Relaxed crystal structures

Cu3Be (P4/mmm), relaxed in r2SCAN:
{"group": "P4/mmm", "cell": {"a": 2.607, "c": 6.176}, "sites": [["Cu", "1a", 0, 0, 0], ["Cu", "2h", 0.5, 0.5, 0.2781], ["Be", "1b", 0, 0, 0.5]]}

LaCu3 (Pnma), relaxed in r2SCAN:
{"group": "Pnma", "cell": {"a": 7.521, "b": 6.791, "c": 5.494}, "sites": [["La", "4c", 0.0454, 0.25, 0.1259], ["Cu", "4c", 0.3709, 0.25, 0.8416], ["Cu", "8d", 0.1584, 0.0632, 0.5808]]}

LaCu3 (Cmcm), relaxed in r2SCAN:
{"group": "Cmcm", "cell": {"a": 4.227, "b": 9.85, "c": 6.749}, "sites": [["La", "4c", 0, 0.0804, 0.25], ["Cu", "4c", 0, 0.7912, 0.25], ["Cu", "8f", 0, 0.3614, 0.064]]}

IrCu3 (Pnma), relaxed in r2SCAN:
{"group": "Pnma", "cell": {"a": 4.526, "b": 8.478, "c": 5.148}, "sites": [["Ir", "4c", 0.0745, 0.25, 0.1384], ["Cu", "4c", 0.0763, 0.25, 0.6369], ["Cu", "8d", 0.2466, 0.0043, 0.8792]]}

IrCu3 (R-3m), relaxed in r2SCAN:
{"group": "R-3m", "cell": {"a": 2.623, "c": 25.014}, "sites": [["Ir", "3a", 0, 0, 0], ["Cu", "3b", 0, 0, 0.5], ["Cu", "6c", 0, 0, 0.2469]]}

ThCu3 (Cmcm), relaxed in r2SCAN:
{"group": "Cmcm", "cell": {"a": 4.19, "b": 9.646, "c": 6.711}, "sites": [["Th", "4c", 0, 0.0803, 0.25], ["Cu", "4c", 0, 0.79, 0.25], ["Cu", "8f", 0, 0.3663, 0.0611]]}

ThCu3 (Pmmn), relaxed in r2SCAN:
{"group": "Pmmn", "origin": 2, "cell": {"a": 6.445, "b": 5.034, "c": 4.377}, "sites": [["Th", "2a", 0.25, 0.25, 0.6573], ["Cu", "2b", 0.25, 0.75, 0.3325], ["Cu", "4f", -0.0543, 0.25, 0.1431]]}

ThCu3 (Pmmn), relaxed in r2SCAN:
{"group": "Pmmn", "origin": 2, "cell": {"a": 5.963, "b": 4.194, "c": 5.573}, "sites": [["Th", "2a", 0.25, 0.25, 0.6211], ["Cu", "2b", 0.25, 0.75, 0.1983], ["Cu", "4f", 0.036, 0.25, 0.1266]]}
